Relaxed structures from a DFT study of these cases:
- the added Al atom (originally bonded to 5 F) carrying 1 PMe3 on α-AlF3(01-12) with one added AlF3 unit
- the reaction Al(PMe3)* + PMe3(g) → Al(PMe3)2* at the added Al atom (originally bonded to 5 F) on α-AlF3(01-12) with one added AlF3 unit
- the reaction Al(PMe3)2* + 3 F* → AlF3(PMe3)2(g) at the added Al atom (originally bonded to 5 F) on α-AlF3(01-12) with one added AlF3 unit
- the reaction Al* + 3 F* → AlF3(g) at the added Al atom (originally bonded to 5 F) on α-AlF3(01-12) with one added AlF3 unit
- the reaction Al* + 3 F* + 2 PMe3(g) → AlF3(PMe3)2(g) at the added Al atom (originally bonded to 5 F) on α-AlF3(01-12) with one added AlF3 unit
- the added Al atom (originally bonded to 5 F) carrying 2 PMe3 on α-AlF3(01-12) with one added AlF3 unit
- the etch reaction AlF3(s) + 2 PMe3(g) → AlF3(PMe3)2(g) of bulk AlF3 (R-3c)

They can include metastable forms and reference structures, such as a clean host or a free molecule. Learned potentials proposed many of the starting structures, and made any amorphous part.

A slab (Al49C6F147H18P2), relaxed in r2SCAN+rVV10 with the first 56 atoms held:
222
Lattice="13.872 0 0 0.5614 13.8607 0 0 0 32.5" pbc="T T F"
F 6.68 0.451 6
F 13.616 0.451 6.001
F 3.353 3.916 6
F 10.285 3.914 6.001
F 6.958 7.379 6.001
F 13.898 7.383 6
F 3.633 10.847 6
F 10.57 10.849 6.001
F 1.965 0.369 7.363
F 8.901 0.369 7.363
F 3.991 1.794 7.396
F 10.927 1.794 7.397
F 5.574 3.834 7.363
F 12.509 3.834 7.362
F 0.663 5.26 7.395
F 7.6 5.259 7.396
F 2.246 7.3 7.363
F 9.181 7.299 7.362
F 4.272 8.725 7.396
F 11.207 8.725 7.395
F 5.854 10.765 7.363
F 12.791 10.765 7.363
F 0.944 12.19 7.396
F 7.88 12.19 7.396
Al 0.153 0.141 7.579
Al 7.089 0.141 7.579
Al 3.762 3.606 7.579
Al 10.697 3.606 7.58
Al 0.434 7.072 7.579
Al 7.37 7.071 7.579
Al 4.042 10.536 7.579
Al 10.978 10.537 7.579
Al 3.605 0.18 7.966
Al 10.541 0.18 7.967
Al 0.277 3.646 7.966
Al 7.214 3.645 7.967
Al 3.886 7.111 7.966
Al 10.822 7.111 7.965
Al 0.559 10.576 7.966
Al 7.494 10.576 7.966
F 6.93 1.913 8.076
F 13.866 1.913 8.076
F 2.002 3.298 8.083
F 8.938 3.297 8.086
F 3.603 5.378 8.076
F 10.539 5.378 8.075
F 5.611 6.763 8.085
F 12.546 6.763 8.082
F 7.211 8.843 8.075
F 14.147 8.843 8.077
F 2.283 10.227 8.084
F 9.219 10.228 8.083
F 3.883 12.308 8.076
F 10.819 12.308 8.077
F 5.891 13.693 8.084
F 12.827 13.693 8.084
F 11.077 3.345 9.421
F 4.13 3.354 9.45
F 0.812 6.805 9.417
F 7.75 6.807 9.422
F 4.423 10.252 9.416
F 11.351 10.271 9.425
F 8.038 13.729 9.415
F 1.07 13.758 9.463
F 3.287 0.619 9.601
F 10.246 0.608 9.619
F 6.902 4.076 9.613
F 13.846 4.056 9.617
F 3.57 7.525 9.618
F 10.503 7.539 9.613
F 7.178 11.001 9.615
F 14.115 10.988 9.616
F 5.467 0.596 10.842
F 4.569 12.393 10.827
F 7.614 2.018 10.872
F 2.137 4.061 10.917
F 9.066 4.077 10.865
F 4.275 5.477 10.927
F 11.207 5.493 10.882
F 5.735 7.527 10.872
F 12.666 7.542 10.877
F 0.945 8.938 10.874
F 7.879 8.952 10.886
F 2.411 10.978 10.879
F 9.341 10.998 10.885
F 11.49 12.415 10.887
F 12.399 0.603 10.953
F 0.669 2.012 10.951
Al 7.212 0.281 11.127
Al 10.815 3.749 11.136
Al 0.549 7.207 11.13
Al 7.485 7.209 11.134
Al 4.16 10.668 11.126
Al 11.098 10.679 11.141
Al 0.283 0.267 11.235
Al 3.885 3.73 11.199
Al 3.752 0.263 11.304
Al 7.357 3.747 11.344
Al 10.955 7.22 11.348
Al 7.628 10.683 11.349
Al 10.681 0.289 11.359
Al 0.413 3.748 11.35
Al 4.02 7.207 11.351
Al 0.694 10.664 11.355
F 3.508 2.012 11.62
F 10.416 2.056 11.612
F 5.617 3.406 11.612
F 12.524 3.435 11.609
F 7.104 5.512 11.618
F 14.022 5.521 11.586
F 2.266 6.892 11.619
F 9.2 6.897 11.617
F 3.778 8.974 11.616
F 10.699 8.98 11.616
F 12.808 10.34 11.615
F 5.876 10.354 11.616
F 7.379 12.445 11.614
F 14.316 12.408 11.621
F 2.585 13.773 11.594
F 9.481 13.819 11.601
F 6.901 0.749 12.871
F 3.626 4.161 12.947
F 10.502 4.227 12.872
F 7.168 7.687 12.871
F 14.11 7.655 12.876
F 3.856 11.15 12.871
F 10.785 11.139 12.881
F 0.052 0.644 12.974
F 4.784 13.758 12.992
F 11.005 0.012 13.078
F 7.78 3.472 13.058
F 0.776 3.575 13.062
F 4.423 6.974 13.074
F 11.337 6.957 13.076
F 1.079 10.337 13.067
F 8.007 10.42 13.078
F 4.322 2.079 14.23
F 2.214 0.669 14.276
F 1.244 12.462 14.325
F 11.194 2.172 14.415
F 5.773 4.135 14.351
F 7.895 5.632 14.399
F 2.398 7.591 14.43
F 9.325 7.607 14.431
F 4.556 9.089 14.45
F 11.464 9.089 14.437
F 12.932 11.031 14.449
F 5.995 11.061 14.433
F 8.142 12.556 14.433
Al 7.313 0.44 14.519
F 9.046 0.658 14.463
Al 10.906 3.901 14.518
F 12.637 4.184 14.467
F 0.937 5.633 14.534
Al 0.647 7.364 14.522
Al 7.587 7.362 14.51
Al 4.256 10.833 14.516
Al 11.19 10.831 14.531
Al 3.9 0.4 14.722
Al 4.04 3.817 14.658
Al 0.451 0.355 14.76
Al 10.839 0.41 14.915
Al 0.535 3.842 14.889
Al 7.487 3.883 14.881
Al 4.161 7.325 14.89
Al 11.086 7.344 14.913
Al 0.839 10.814 14.902
Al 7.765 10.807 14.912
F 12.569 0.043 15.032
F 0.155 2.117 14.975
F 2.317 3.509 15.03
F 5.672 0.102 15.097
F 7.158 2.082 15.132
F 9.282 3.569 15.104
F 3.843 5.548 15.097
F 10.745 5.553 15.13
F 5.971 7.023 15.111
F 12.883 7.045 15.102
F 0.528 8.996 15.142
F 7.441 9.006 15.131
F 2.657 10.492 15.123
F 9.555 10.493 15.103
F 4.142 12.504 15.148
F 11.032 12.461 15.151
F 0.925 0.166 16.374
F 3.689 0.951 16.413
F 4.371 3.338 16.385
F 10.556 0.833 16.508
F 0.309 4.156 16.532
F 7.214 4.319 16.475
F 3.898 7.699 16.508
F 10.807 7.737 16.512
F 0.578 11.153 16.516
F 7.462 11.204 16.506
H 2.51 5.66 17.162
H 5.398 5.402 17.597
Al 3.916 2.209 17.723
H 2.497 12.79 17.708
H 0.13 1.187 18.144
C 2.365 5.548 18.234
F 5.333 1.729 18.449
H 1.364 5.154 18.4
C 5.196 5.27 18.658
H 2.485 6.527 18.7
H 3.996 12.661 18.68
C 2.952 12.98 18.678
P 3.616 4.414 18.88
P 2.323 0.892 19.043
C 0.583 1.383 19.114
H 6.006 4.668 19.071
H 5.16 6.247 19.143
H 0.506 2.449 19.332
H 2.406 12.43 19.446
H 0.061 0.814 19.887
C 3.35 4.471 20.68
H 3.976 0.748 20.797
C 2.906 0.958 20.769
H 2.348 4.122 20.931
H 3.452 5.503 21.019
H 2.729 1.938 21.205
H 4.087 3.854 21.194
H 2.375 0.21 21.36

A slab (Al49C6F147H18P2), relaxed in r2SCAN+rVV10 with the first 56 atoms held:
222
Lattice="13.872 0 0 0.5614 13.8607 0 0 0 32.5" pbc="T T F"
F 6.68 0.451 6
F 13.616 0.451 6.001
F 3.353 3.916 6
F 10.285 3.914 6.001
F 6.958 7.379 6.001
F 13.898 7.383 6
F 3.633 10.847 6
F 10.57 10.849 6.001
F 1.965 0.369 7.363
F 8.901 0.369 7.363
F 3.991 1.794 7.396
F 10.927 1.794 7.397
F 5.574 3.834 7.363
F 12.509 3.834 7.362
F 0.663 5.26 7.395
F 7.6 5.259 7.396
F 2.246 7.3 7.363
F 9.181 7.299 7.362
F 4.272 8.725 7.396
F 11.207 8.725 7.395
F 5.854 10.765 7.363
F 12.791 10.765 7.363
F 0.944 12.19 7.396
F 7.88 12.19 7.396
Al 0.153 0.141 7.579
Al 7.089 0.141 7.579
Al 3.762 3.606 7.579
Al 10.697 3.606 7.58
Al 0.434 7.072 7.579
Al 7.37 7.071 7.579
Al 4.042 10.536 7.579
Al 10.978 10.537 7.579
Al 3.605 0.18 7.966
Al 10.541 0.18 7.967
Al 0.277 3.646 7.966
Al 7.214 3.645 7.967
Al 3.886 7.111 7.966
Al 10.822 7.111 7.965
Al 0.559 10.576 7.966
Al 7.494 10.576 7.966
F 6.93 1.913 8.076
F 13.866 1.913 8.076
F 2.002 3.298 8.083
F 8.938 3.297 8.086
F 3.603 5.378 8.076
F 10.539 5.378 8.075
F 5.611 6.763 8.085
F 12.546 6.763 8.082
F 7.211 8.843 8.075
F 14.147 8.843 8.077
F 2.283 10.227 8.084
F 9.219 10.228 8.083
F 3.883 12.308 8.076
F 10.819 12.308 8.077
F 5.891 13.693 8.084
F 12.827 13.693 8.084
F 11.077 3.34 9.419
F 0.809 6.805 9.418
F 7.751 6.808 9.424
F 4.424 10.255 9.412
F 11.354 10.271 9.423
F 8.044 13.728 9.418
F 4.12 3.36 9.466
F 1.075 13.75 9.452
F 3.281 0.617 9.6
F 10.242 0.605 9.621
F 6.913 4.071 9.616
F 13.855 4.063 9.617
F 3.57 7.518 9.618
F 10.502 7.54 9.613
F 7.178 11.001 9.615
F 14.108 10.999 9.613
F 5.472 0.592 10.837
F 4.564 12.396 10.824
F 12.398 0.6 10.937
F 0.668 2.01 10.93
F 7.629 2.011 10.878
F 9.073 4.073 10.871
F 4.274 5.475 10.944
F 11.207 5.491 10.881
F 5.736 7.528 10.869
F 12.663 7.54 10.871
F 0.939 8.945 10.866
F 7.88 8.951 10.888
F 2.407 10.988 10.866
F 9.341 10.996 10.879
F 11.492 12.416 10.89
F 2.138 4.059 10.952
Al 7.216 0.281 11.128
Al 10.817 3.746 11.132
Al 0.546 7.209 11.131
Al 7.482 7.206 11.138
Al 4.158 10.667 11.121
Al 11.095 10.677 11.135
Al 0.283 0.271 11.204
Al 3.892 3.73 11.24
Al 3.754 0.264 11.299
Al 10.954 7.218 11.347
Al 0.693 10.67 11.343
Al 7.627 10.68 11.348
Al 10.682 0.287 11.359
Al 0.415 3.75 11.35
Al 7.362 3.744 11.354
Al 4.02 7.206 11.354
F 3.509 2.001 11.627
F 10.423 2.05 11.621
F 5.631 3.389 11.608
F 12.525 3.427 11.594
F 7.109 5.509 11.621
F 14.019 5.521 11.595
F 2.259 6.899 11.617
F 9.202 6.896 11.616
F 3.77 8.978 11.598
F 10.702 8.981 11.617
F 12.807 10.349 11.613
F 5.875 10.357 11.615
F 7.384 12.444 11.614
F 14.317 12.419 11.622
F 2.577 13.78 11.596
F 9.488 13.816 11.619
F 6.898 0.746 12.876
F 10.524 4.215 12.875
F 7.178 7.682 12.877
F 14.09 7.68 12.868
F 3.85 11.143 12.862
F 10.775 11.148 12.873
F 13.883 0.675 12.952
F 3.665 4.122 12.981
F 4.793 13.758 12.985
F 11.034 0.014 13.092
F 0.729 3.528 13.065
F 7.799 3.469 13.063
F 4.428 6.998 13.063
F 11.335 6.954 13.075
F 1.088 10.357 13.058
F 8.005 10.419 13.078
F 2.192 0.662 14.225
F 4.321 2.054 14.298
F 5.798 4.151 14.337
F 1.244 12.491 14.335
F 7.903 5.635 14.434
F 2.378 7.63 14.391
F 9.324 7.607 14.438
F 4.551 9.091 14.42
F 11.472 9.087 14.431
F 12.936 11.037 14.394
F 5.994 11.056 14.45
F 8.13 12.556 14.419
Al 7.3 0.434 14.523
F 9.051 0.632 14.501
F 11.201 2.152 14.456
Al 10.906 3.896 14.523
F 12.641 4.143 14.512
F 0.923 5.641 14.459
Al 0.646 7.372 14.511
Al 7.577 7.36 14.524
Al 4.249 10.813 14.508
Al 11.194 10.821 14.512
Al 0.46 0.378 14.668
Al 3.9 0.391 14.707
Al 4.063 3.833 14.769
Al 10.844 0.394 14.917
Al 0.571 3.87 14.887
Al 7.474 3.887 14.9
Al 4.141 7.328 14.895
Al 11.084 7.34 14.912
Al 0.834 10.804 14.876
Al 7.762 10.804 14.912
F 2.302 3.496 14.984
F 3.792 5.595 15.038
F 5.662 0.095 15.137
F 12.617 0.064 15.095
F 0.2 2.099 15.058
F 7.166 2.068 15.14
F 9.29 3.554 15.099
F 10.753 5.548 15.131
F 5.96 7.038 15.112
F 12.885 7.045 15.099
F 0.505 9.012 15.141
F 7.45 9.012 15.14
F 2.636 10.496 15.113
F 9.564 10.504 15.095
F 4.119 12.487 15.088
F 11.074 12.451 15.157
F 1.051 0.157 16.383
F 3.464 0.741 16.404
F 4.381 3.485 16.396
F 10.598 0.775 16.536
F 0.359 4.231 16.522
F 7.276 4.266 16.515
F 10.815 7.741 16.511
F 3.851 7.764 16.483
F 0.521 11.224 16.468
F 7.5 11.231 16.506
H 12.634 1.894 17.239
H 5.588 2.315 17.621
Al 2.231 0.482 17.72
H 13.477 12.917 17.756
H 3.404 4.152 18.237
C 12.865 2.137 18.274
H 13.34 3.117 18.299
H 5.674 0.716 18.421
F 3.223 12.867 18.354
C 5.438 1.773 18.553
H 11.929 2.14 18.836
C 13.61 13.175 18.805
P 0.096 0.868 18.937
P 3.704 1.928 19.056
C 3.336 3.692 19.223
H 6.083 2.195 19.326
H 14.181 12.37 19.269
H 12.635 13.276 19.284
H 2.328 3.825 19.616
H 4.054 4.169 19.893
H 3.912 0.199 20.72
C 0.134 1.209 20.724
C 3.721 1.272 20.755
H 0.587 2.18 20.921
H 12.984 1.217 21.108
H 0.699 0.435 21.243
H 2.769 1.443 21.252
H 4.51 1.762 21.329

A slab (Al49C6F147H18P2), relaxed in r2SCAN+rVV10 with the first 56 atoms held:
222
Lattice="13.872 0 0 0.5614 13.8607 0 0 0 32.5" pbc="T T F"
F 6.68 0.451 6
F 13.616 0.451 6.001
F 3.353 3.916 6
F 10.285 3.914 6.001
F 6.958 7.379 6.001
F 13.898 7.383 6
F 3.633 10.847 6
F 10.57 10.849 6.001
F 1.965 0.369 7.363
F 8.901 0.369 7.363
F 3.991 1.794 7.396
F 10.927 1.794 7.397
F 5.574 3.834 7.363
F 12.509 3.834 7.362
F 0.663 5.26 7.395
F 7.6 5.259 7.396
F 2.246 7.3 7.363
F 9.181 7.299 7.362
F 4.272 8.725 7.396
F 11.207 8.725 7.395
F 5.854 10.765 7.363
F 12.791 10.765 7.363
F 0.944 12.19 7.396
F 7.88 12.19 7.396
Al 0.153 0.141 7.579
Al 7.089 0.141 7.579
Al 3.762 3.606 7.579
Al 10.697 3.606 7.58
Al 0.434 7.072 7.579
Al 7.37 7.071 7.579
Al 4.042 10.536 7.579
Al 10.978 10.537 7.579
Al 3.605 0.18 7.966
Al 10.541 0.18 7.967
Al 0.277 3.646 7.966
Al 7.214 3.645 7.967
Al 3.886 7.111 7.966
Al 10.822 7.111 7.965
Al 0.559 10.576 7.966
Al 7.494 10.576 7.966
F 6.93 1.913 8.076
F 13.866 1.913 8.076
F 2.002 3.298 8.083
F 8.938 3.297 8.086
F 3.603 5.378 8.076
F 10.539 5.378 8.075
F 5.611 6.763 8.085
F 12.546 6.763 8.082
F 7.211 8.843 8.075
F 14.147 8.843 8.077
F 2.283 10.227 8.084
F 9.219 10.228 8.083
F 3.883 12.308 8.076
F 10.819 12.308 8.077
F 5.891 13.693 8.084
F 12.827 13.693 8.084
F 11.074 3.345 9.422
F 0.811 6.802 9.415
F 7.75 6.807 9.423
F 4.425 10.249 9.412
F 11.352 10.27 9.425
F 8.041 13.731 9.416
F 4.124 3.356 9.459
F 1.071 13.758 9.462
F 3.285 0.626 9.597
F 10.248 0.607 9.62
F 6.907 4.071 9.617
F 13.851 4.057 9.617
F 3.568 7.524 9.616
F 10.501 7.538 9.613
F 7.18 11.002 9.615
F 14.112 10.989 9.615
F 5.473 0.6 10.835
F 4.571 12.395 10.812
F 0.671 2.012 10.949
F 7.62 2.019 10.881
F 2.137 4.061 10.939
F 9.066 4.077 10.879
F 4.272 5.474 10.929
F 11.205 5.491 10.884
F 5.734 7.526 10.87
F 12.664 7.54 10.872
F 0.942 8.938 10.869
F 7.878 8.952 10.886
F 2.41 10.976 10.868
F 9.343 10.998 10.885
F 11.493 12.414 10.887
F 12.401 0.602 10.952
Al 7.216 0.282 11.128
Al 10.814 3.747 11.138
Al 0.546 7.207 11.127
Al 7.483 7.209 11.135
Al 4.16 10.669 11.119
Al 11.099 10.678 11.14
Al 0.285 0.266 11.232
Al 3.886 3.73 11.218
Al 3.755 0.264 11.292
Al 4.018 7.205 11.346
Al 10.953 7.219 11.347
Al 7.629 10.683 11.349
Al 10.684 0.287 11.36
Al 0.411 3.747 11.351
Al 7.357 3.747 11.356
Al 0.695 10.664 11.351
F 3.51 2.009 11.627
F 10.417 2.053 11.615
F 5.62 3.404 11.618
F 12.523 3.433 11.606
F 7.103 5.513 11.62
F 14.019 5.521 11.586
F 2.262 6.894 11.615
F 9.199 6.896 11.617
F 3.778 8.974 11.61
F 10.7 8.98 11.616
F 12.808 10.34 11.615
F 5.876 10.357 11.615
F 7.38 12.446 11.614
F 14.319 12.407 11.621
F 2.589 13.772 11.588
F 9.485 13.816 11.603
F 6.91 0.749 12.874
F 10.511 4.223 12.879
F 7.17 7.684 12.873
F 14.098 7.658 12.87
F 10.787 11.141 12.882
F 3.852 11.162 12.855
F 0.05 0.649 12.971
F 3.645 4.154 12.972
F 4.804 13.758 12.973
F 11.012 0.011 13.081
F 7.766 3.481 13.076
F 0.752 3.571 13.068
F 4.422 6.955 13.062
F 11.336 6.954 13.075
F 1.082 10.33 13.063
F 8.01 10.417 13.078
F 2.221 0.672 14.231
F 4.329 2.081 14.257
F 1.252 12.457 14.309
F 11.196 2.168 14.421
F 5.764 4.127 14.414
F 7.888 5.631 14.425
F 2.391 7.585 14.396
F 9.322 7.605 14.429
F 4.558 9.088 14.374
F 11.465 9.087 14.43
F 6 11.057 14.431
F 8.149 12.553 14.43
Al 7.319 0.436 14.522
F 9.055 0.65 14.483
Al 10.899 3.897 14.527
F 12.633 4.177 14.513
F 0.926 5.632 14.536
Al 0.643 7.366 14.514
Al 7.581 7.361 14.517
Al 4.26 10.824 14.494
Al 11.194 10.829 14.529
F 12.939 11.023 14.452
Al 0.468 0.352 14.747
Al 3.905 0.39 14.69
Al 4.035 3.817 14.711
Al 10.854 0.404 14.921
Al 0.532 3.84 14.89
Al 7.483 3.882 14.919
Al 4.157 7.333 14.867
Al 11.081 7.344 14.91
Al 0.849 10.811 14.895
Al 7.768 10.805 14.912
F 12.588 0.038 15.035
F 0.161 2.112 14.996
F 2.302 3.501 15.015
F 5.674 0.094 15.088
F 7.165 2.073 15.147
F 9.281 3.563 15.116
F 3.833 5.559 15.114
F 10.74 5.553 15.13
F 5.959 7.032 15.101
F 12.881 7.048 15.1
F 0.536 8.995 15.148
F 7.444 9.007 15.135
F 2.666 10.484 15.115
F 9.559 10.493 15.106
F 4.14 12.497 15.111
F 11.046 12.457 15.156
F 0.988 0.149 16.347
F 3.655 0.898 16.379
F 10.592 0.824 16.518
F 4.263 3.315 16.459
F 0.356 4.163 16.547
F 7.227 4.308 16.514
F 10.809 7.74 16.509
F 3.888 7.801 16.456
F 0.596 11.168 16.509
F 7.465 11.212 16.504
H 2.07 5.614 17.239
H 2.701 12.419 17.468
Al 3.626 2.117 17.699
H 3.762 5.849 17.716
C 2.759 5.643 18.081
H 13.834 1.352 18.358
H 4.247 12.538 18.365
C 3.162 12.638 18.429
F 4.982 1.792 18.608
H 14.38 13.475 18.573
H 0.331 3.928 18.814
H 2.464 6.44 18.766
P 2.17 0.478 18.896
P 2.713 4.049 18.918
C 0.345 0.544 18.977
H 2.777 11.942 19.176
C 1.05 3.95 19.633
H 4.859 4.407 19.927
H 13.885 0.675 20.007
H 0.931 3.057 20.243
C 3.853 4.254 20.32
H 0.869 4.831 20.252
C 2.705 0.545 20.642
H 3.792 0.467 20.685
H 3.871 3.357 20.937
H 3.561 5.115 20.925
H 2.406 1.485 21.105
H 2.818 13.585 21.205

A slab (Al49C6F147H18P2), relaxed in r2SCAN+rVV10 with the first 56 atoms held:
222
Lattice="13.872 0 0 0.5614 13.8607 0 0 0 32.5" pbc="T T F"
F 6.68 0.451 6
F 13.616 0.451 6.001
F 3.353 3.916 6
F 10.285 3.914 6.001
F 6.958 7.379 6.001
F 13.898 7.383 6
F 3.633 10.847 6
F 10.57 10.849 6.001
F 1.965 0.369 7.363
F 8.901 0.369 7.363
F 3.991 1.794 7.396
F 10.927 1.794 7.397
F 5.574 3.834 7.363
F 12.509 3.834 7.362
F 0.663 5.26 7.395
F 7.6 5.259 7.396
F 2.246 7.3 7.363
F 9.181 7.299 7.362
F 4.272 8.725 7.396
F 11.207 8.725 7.395
F 5.854 10.765 7.363
F 12.791 10.765 7.363
F 0.944 12.19 7.396
F 7.88 12.19 7.396
Al 0.153 0.141 7.579
Al 7.089 0.141 7.579
Al 3.762 3.606 7.579
Al 10.697 3.606 7.58
Al 0.434 7.072 7.579
Al 7.37 7.071 7.579
Al 4.042 10.536 7.579
Al 10.978 10.537 7.579
Al 3.605 0.18 7.966
Al 10.541 0.18 7.967
Al 0.277 3.646 7.966
Al 7.214 3.645 7.967
Al 3.886 7.111 7.966
Al 10.822 7.111 7.965
Al 0.559 10.576 7.966
Al 7.494 10.576 7.966
F 6.93 1.913 8.076
F 13.866 1.913 8.076
F 2.002 3.298 8.083
F 8.938 3.297 8.086
F 3.603 5.378 8.076
F 10.539 5.378 8.075
F 5.611 6.763 8.085
F 12.546 6.763 8.082
F 7.211 8.843 8.075
F 14.147 8.843 8.077
F 2.283 10.227 8.084
F 9.219 10.228 8.083
F 3.883 12.308 8.076
F 10.819 12.308 8.077
F 5.891 13.693 8.084
F 12.827 13.693 8.084
F 11.045 3.349 9.421
F 4.106 3.35 9.45
F 0.805 6.81 9.415
F 7.749 6.807 9.425
F 4.419 10.263 9.421
F 11.344 10.267 9.424
F 8.038 13.734 9.419
F 1.074 13.762 9.458
F 3.301 0.616 9.61
F 10.239 0.607 9.618
F 13.903 4.042 9.619
F 6.958 4.075 9.621
F 3.563 7.544 9.609
F 10.505 7.53 9.615
F 7.176 10.994 9.618
F 14.113 10.965 9.62
F 5.474 0.601 10.85
F 4.57 12.398 10.848
F 12.396 0.592 10.934
F 7.659 2.015 10.899
F 4.281 5.483 10.856
F 11.21 5.484 10.901
F 5.735 7.533 10.863
F 12.662 7.549 10.896
F 0.933 8.915 10.907
F 7.873 8.948 10.904
F 2.4 10.968 10.886
F 9.33 10.993 10.889
F 11.484 12.406 10.881
F 0.697 2.006 11.007
F 9.092 4.097 10.968
Al 7.215 0.28 11.133
F 2.14 4.051 11.075
Al 0.543 7.189 11.138
Al 7.477 7.204 11.14
Al 4.151 10.671 11.136
Al 11.086 10.672 11.139
Al 0.281 0.249 11.224
Al 3.923 3.736 11.197
Al 10.829 3.734 11.152
Al 3.758 0.268 11.331
Al 4.017 7.206 11.334
Al 10.948 7.216 11.35
Al 10.678 0.279 11.353
Al 0.395 3.738 11.366
Al 7.377 3.743 11.368
Al 0.685 10.644 11.362
Al 7.616 10.68 11.357
F 12.523 3.359 11.5
F 13.987 5.507 11.534
F 3.524 2.023 11.641
F 10.405 2.043 11.626
F 5.657 3.36 11.557
F 7.092 5.506 11.627
F 2.264 6.866 11.599
F 9.194 6.887 11.614
F 3.767 8.974 11.607
F 10.684 8.976 11.613
F 12.794 10.333 11.615
F 5.866 10.354 11.624
F 7.374 12.444 11.617
F 14.312 12.388 11.607
F 2.583 13.767 11.589
F 9.48 13.802 11.607
F 6.89 0.747 12.881
F 3.875 4.242 12.908
F 10.722 4.189 12.941
F 14.107 7.516 12.923
F 7.162 7.659 12.885
F 10.766 11.133 12.881
F 3.84 11.165 12.88
F 13.877 0.598 12.954
F 4.427 6.983 13.046
F 4.79 13.792 13.025
F 7.766 3.503 13.106
F 0.423 3.701 13.14
F 11.322 6.962 13.075
F 1.059 10.27 13.068
F 7.978 10.417 13.093
F 11.564 13.844 13.07
F 2.183 0.645 14.184
F 1.223 12.39 14.248
F 4.391 2.101 14.285
F 11.253 2.131 14.383
F 2.354 7.514 14.355
F 9.298 7.607 14.408
F 4.51 9.101 14.399
F 12.912 10.991 14.421
F 8.089 12.548 14.439
Al 7.28 0.423 14.527
F 9.033 0.615 14.467
F 2.336 3.444 14.506
F 5.812 4.144 14.548
F 7.899 5.63 14.526
Al 7.559 7.362 14.536
F 11.434 9.077 14.451
Al 4.224 10.849 14.532
Al 11.171 10.817 14.528
F 5.968 11.055 14.482
Al 10.991 3.852 14.622
Al 0.631 7.294 14.593
Al 0.451 0.257 14.702
Al 4.062 3.853 14.654
Al 3.84 0.454 14.783
Al 10.838 0.379 14.894
F 0.157 2.017 14.943
F 0.885 5.55 14.933
Al 4.123 7.336 14.868
Al 11.047 7.338 14.904
Al 0.817 10.763 14.894
Al 7.738 10.8 14.932
Al 0.649 3.699 14.967
Al 7.541 3.868 14.953
F 3.795 5.574 15.038
F 13.125 13.843 15.029
F 7.193 2.063 15.145
F 9.343 3.524 15.118
F 10.756 5.539 15.092
F 5.933 7.037 15.106
F 12.84 7.03 15.11
F 2.631 10.491 15.143
F 9.533 10.495 15.105
F 5.635 0.135 15.17
F 12.689 4.051 15.154
F 0.53 8.945 15.169
F 7.426 9.005 15.159
F 11.027 12.443 15.164
F 4.117 12.528 15.165
F 0.952 0.022 16.295
F 3.38 1.105 16.383
F 3.953 3.499 16.406
F 10.568 0.854 16.481
F 10.746 7.699 16.507
F 3.808 7.766 16.451
F 0.507 11.145 16.489
F 7.472 11.224 16.528
F 1.263 3.446 16.622
F 7.361 4.182 16.59
H 13.106 1.185 17.331
H 6.603 1.578 17.322
Al 2.834 2.621 17.578
H 5.872 0.067 17.923
C 6.234 1.057 18.205
H 1.596 12.822 18.177
C 13.299 1.581 18.323
H 13.112 2.655 18.336
H 6.056 4.092 18.333
F 2.672 3.901 18.683
P 1.15 1.286 18.814
H 7.059 0.951 18.912
P 4.903 2.069 18.921
H 12.627 1.094 19.032
C 1.868 13.357 19.084
C 5.703 3.658 19.268
H 2.897 13.112 19.349
H 4.968 4.326 19.716
H 6.554 3.522 19.938
H 1.213 13.056 19.904
H 4.193 0.387 20.545
C 1.138 1.958 20.511
H 1.129 3.046 20.469
C 4.694 1.354 20.586
H 0.256 1.595 21.041
H 5.672 1.226 21.053
H 2.025 1.639 21.054
H 4.104 2.037 21.196

A molecule (AlC6F3H18P2), relaxed in r2SCAN+rVV10:
30
AlC6F3H18P2
Al 0.012 -0.001 0.003
F -0.103 -0.364 -1.65
F -1.384 0.399 0.881
F 1.52 -0.038 0.777
P 0.34 2.411 -0.555
C 0.501 3.511 0.886
C 1.819 2.776 -1.549
C -1.021 3.144 -1.513
H 1.358 3.192 1.479
H -0.393 3.414 1.503
H 0.629 4.554 0.591
H 1.911 3.841 -1.77
H 2.702 2.439 -1.005
H 1.763 2.215 -2.483
H -1.134 2.589 -2.445
H -0.844 4.198 -1.736
H -1.946 3.043 -0.945
P -0.332 -2.412 0.557
C -0.295 -2.793 2.335
C -1.92 -3.1 -0.004
C 0.908 -3.537 -0.156
H -1.075 -2.218 2.835
H -0.447 -3.857 2.529
H 0.667 -2.482 2.742
H -1.99 -2.989 -1.086
H -2.73 -2.527 0.447
H -2.026 -4.154 0.262
H 0.718 -4.578 0.112
H 0.896 -3.432 -1.241
H 1.895 -3.244 0.201
